Relaxed structures: Ibam SiS2(110) on F-43m GaAs(110)

3 cells of SiS2(110) on 4 of GaAs(110), with [1-13] along [1-1-1]; the film is strained by +2.6% and −3.6% in the plane and +0.0% along its normal. The learned potential PET-MAD placed the film on the substrate, for up to three pairs of terminations. DFT then relaxed up to 6 Å on each side of the interface, with the rest of the substrate held and the rest of the film rigid, and the same atoms of each slab alone.

The interface (48 As, 48 Ga, 48 S and 24 Si atoms), relaxed in r2SCAN+rVV10:
168
Lattice="7.9899 5.6497 0 -7.9899 5.6497 0 0 0 56" pbc="T T F"
As -0.008 1.229 6.904
As -4.003 6.878 6.904
As -0.008 6.878 6.904
As 3.987 6.878 6.904
Ga -2.005 2.421 7.573
Ga 1.99 2.421 7.573
Ga -2.005 8.071 7.573
Ga 1.99 8.071 7.573
Ga -0.001 0.015 9.057
Ga -3.996 5.665 9.057
Ga -0.001 5.665 9.057
Ga 3.994 5.665 9.057
As -5.995 4.246 9.157
As -2 4.246 9.157
As 1.995 4.246 9.157
As 5.99 4.246 9.157
As -0.001 1.387 11.123
As -3.996 7.037 11.123
As -0.001 7.037 11.123
As 3.994 7.037 11.123
Ga -1.998 2.811 11.154
Ga 1.997 2.811 11.154
Ga -1.998 8.46 11.154
Ga 1.997 8.46 11.154
Ga 0 0 13.136
As -5.992 4.237 13.136
As -1.998 4.237 13.136
As 1.998 4.237 13.136
As 5.992 4.237 13.136
Ga -3.995 5.65 13.136
Ga 0 5.65 13.136
Ga 3.995 5.65 13.136
As 0 1.412 15.133
Ga -1.998 2.825 15.133
Ga 1.998 2.825 15.133
As -3.995 7.062 15.133
As 0 7.062 15.133
As 3.995 7.062 15.133
Ga -1.998 8.475 15.133
Ga 1.997 8.475 15.133
Ga 0 0 17.131
As -5.992 4.237 17.131
As -1.998 4.237 17.131
As 1.998 4.237 17.131
As 5.992 4.237 17.131
Ga -3.995 5.65 17.131
Ga 0 5.65 17.131
Ga 3.995 5.65 17.131
As 0 1.412 19.128
Ga -1.998 2.825 19.128
Ga 1.998 2.825 19.128
As -3.995 7.062 19.128
As 0 7.062 19.128
As 3.995 7.062 19.128
Ga -1.998 8.475 19.128
Ga 1.997 8.475 19.128
Ga 0 0 21.126
As -5.992 4.237 21.126
As -1.998 4.237 21.126
As 1.998 4.237 21.126
As 5.992 4.237 21.126
Ga -3.995 5.65 21.126
Ga 0 5.65 21.126
Ga 3.995 5.65 21.126
As 0 1.412 23.123
Ga -1.998 2.825 23.123
Ga 1.998 2.825 23.123
As -3.995 7.062 23.123
As 0 7.062 23.123
As 3.995 7.062 23.123
Ga -1.998 8.475 23.123
Ga 1.997 8.475 23.123
As -1.998 4.215 25.138
As 1.996 4.218 25.139
Ga -3.994 5.634 25.097
Ga 0.002 5.639 25.105
Ga 3.996 5.641 25.113
As -1.995 9.868 25.139
As 1.999 9.865 25.138
Ga -0.001 11.289 25.106
As -0.015 1.424 27.109
As -3.995 7.097 27.073
As 0.016 7.075 27.108
As 3.995 7.057 27.137
Ga 1.987 2.839 27.188
Ga -2.009 2.855 27.203
Ga -1.987 8.489 27.189
Ga 2.01 8.504 27.202
Ga 3.995 5.21 28.717
Ga -3.995 5.318 28.684
Ga 0.009 5.253 28.697
Ga -0.009 10.902 28.697
As -2.019 4.1 29.33
As 2.02 9.748 29.33
As 1.983 4.014 29.35
As -1.984 9.664 29.35
S -1.2 1.456 31.503
S 1.19 7.106 31.503
S -3.999 7.039 31.603
S 3.99 5.128 32.443
S -6.679 5.025 32.79
S -1.32 5.025 32.792
Si 2.651 6.69 32.977
Si 5.33 6.69 32.977
Si -0.002 0.989 33.188
Si -5.335 6.608 33.203
Si -2.664 6.608 33.204
Si -0.008 6.639 33.189
S 3.99 8.302 33.321
S 1.342 2.565 33.646
S -1.352 8.214 33.647
S 1.447 6.242 34.676
S 6.534 6.242 34.676
S -4 6.177 34.791
S -1.335 4.051 36.292
S 3.99 4.05 36.289
S 1.325 9.7 36.292
S 1.326 2.035 37.443
S -1.337 7.685 37.443
S 3.99 7.685 37.443
Si -2.67 3.626 37.884
Si -0.005 3.626 37.886
Si 2.657 3.626 37.884
Si -2.668 9.275 37.886
Si -0.006 9.275 37.884
Si 2.659 9.275 37.886
S -4.001 5.216 38.329
S 1.326 5.216 38.329
S 6.652 5.216 38.329
S -1.338 3.227 39.484
S 3.989 3.227 39.484
S 1.325 8.877 39.484
S 1.327 1.281 41.097
S -1.336 6.931 41.097
S 3.991 6.931 41.097
S -4 4.936 42.253
S 1.326 4.936 42.253
S 6.653 4.936 42.253
Si -0.006 0.877 42.694
Si -5.331 6.527 42.696
Si -2.67 6.527 42.694
Si -0.005 6.527 42.696
Si 2.657 6.527 42.694
Si 5.322 6.527 42.696
S -1.338 2.467 43.139
S -4.001 8.117 43.139
S 1.326 8.117 43.139
S -6.664 6.128 44.294
S -1.338 6.128 44.294
S 3.989 6.128 44.294
S -4.001 3.944 45.888
S 1.325 3.944 45.888
S -1.338 9.594 45.888
S -1.339 1.927 47.078
S -4.002 7.577 47.078
S 1.325 7.577 47.078
Si -2.672 3.528 47.483
Si -0.009 3.528 47.481
Si 2.654 3.527 47.483
Si -2.672 9.178 47.481
Si -0.009 9.177 47.483
Si 2.654 9.178 47.481
S -6.666 5.12 47.914
S -1.34 5.12 47.914
S 3.987 5.12 47.914
S -4.004 3.127 49.083
S 1.323 3.127 49.083
S -1.34 8.777 49.083

The strained slab of Ibam SiS2(110) alone (48 S and 24 Si atoms), relaxed in r2SCAN+rVV10:
72
Lattice="7.9899 5.6497 0 -7.9899 5.6497 0 0 0 30.72" pbc="T T F"
S -1.339 1.375 6.582
S -4.003 7.025 6.583
S 1.323 7.024 6.583
S -6.666 5.03 7.74
S -1.34 5.03 7.741
S 3.987 5.03 7.74
Si -0.008 0.97 8.179
Si -5.333 6.619 8.179
Si -2.672 6.62 8.18
Si -0.007 6.619 8.18
Si 2.654 6.619 8.179
Si 5.32 6.619 8.179
S 1.325 2.568 8.595
S -1.34 8.217 8.597
S 3.988 8.217 8.597
S -4.003 6.2 9.777
S 1.324 6.199 9.777
S 6.651 6.199 9.777
S -1.336 4.032 11.357
S 3.99 4.032 11.357
S 1.327 9.681 11.357
S 1.327 2.013 12.508
S -1.337 7.663 12.508
S 3.99 7.663 12.508
Si -2.669 3.604 12.949
Si 2.657 3.604 12.949
Si -0.006 9.253 12.949
Si -0.004 3.604 12.951
Si -2.668 9.253 12.951
Si 2.659 9.253 12.951
S -4 5.194 13.394
S 1.326 5.194 13.394
S 6.653 5.194 13.394
S -1.337 3.205 14.549
S 3.989 3.205 14.549
S 1.326 8.855 14.549
S 1.328 1.259 16.162
S -1.335 6.909 16.162
S 3.991 6.909 16.162
S -4 4.914 17.318
S 1.327 4.914 17.318
S 6.653 4.914 17.318
Si -0.006 0.855 17.759
Si -5.331 6.505 17.761
Si -2.669 6.504 17.759
Si -0.004 6.505 17.761
Si 2.657 6.504 17.759
Si 5.322 6.505 17.761
S -1.337 2.445 18.204
S -4 8.095 18.204
S 1.326 8.095 18.204
S -6.664 6.106 19.359
S -1.337 6.106 19.359
S 3.989 6.106 19.359
S -4.001 3.922 20.953
S 1.326 3.922 20.953
S -1.337 9.572 20.953
S -1.338 1.905 22.142
S -4.002 7.555 22.142
S 1.325 7.555 22.142
Si -2.672 3.505 22.548
Si -0.008 3.506 22.546
Si 2.655 3.505 22.548
Si -2.672 9.156 22.546
Si -0.009 9.155 22.548
Si 2.655 9.156 22.546
S -6.666 5.097 22.978
S -1.339 5.097 22.978
S 3.987 5.097 22.978
S -4.003 3.105 24.148
S 1.323 3.105 24.148
S -1.34 8.755 24.148
